Relaxed crystal structures

AlRhO3 (R-3), relaxed in r2SCAN:
{"group": "R-3", "cell": {"a": 4.96, "c": 13.539}, "sites": [["Rh", "6c", 0, 0, 0.3458], ["Al", "6c", 0, 0, 0.1484], ["O", "18f", 0.3096, 0.0124, 0.2438]]}

NiSiO3 (R-3), relaxed in r2SCAN:
{"group": "R-3", "cell": {"a": 4.705, "c": 13.615}, "sites": [["Ni", "6c", 0, 0, 0.3555], ["Si", "6c", 0, 0, 0.1579], ["O", "18f", 0.3219, 0.032, 0.2393]]}

AlCrO3 (R3c), relaxed in r2SCAN:
{"group": "R3c", "cell": {"a": 4.885, "c": 13.23}, "sites": [["Al", "6a", 0, 0, 0.352], ["Cr", "6a", 0, 0, 0.1508], ["O", "18b", 0.313, 0.0196, 0.2514]]}

AlCrO3 (P63/mmc), relaxed in r2SCAN:
{"group": "P6_3/mmc", "cell": {"a": 3.059, "c": 11.679}, "sites": [["Al", "2c", "1/3", "2/3", 0.25], ["Cr", "2a", 0, 0, 0], ["O", "2d", "1/3", "2/3", 0.75], ["O", "4f", "1/3", "2/3", 0.0847]]}

AlCrO3 (R32), relaxed in r2SCAN:
{"group": "R32", "cell": {"a": 4.879, "c": 13.209}, "sites": [["Cr", "6c", 0, 0, 0.0984], ["Al", "6c", 0, 0, 0.3993], ["O", "9d", 0.32, 0, 0], ["O", "9e", 0.705, 0, 0.5]]}
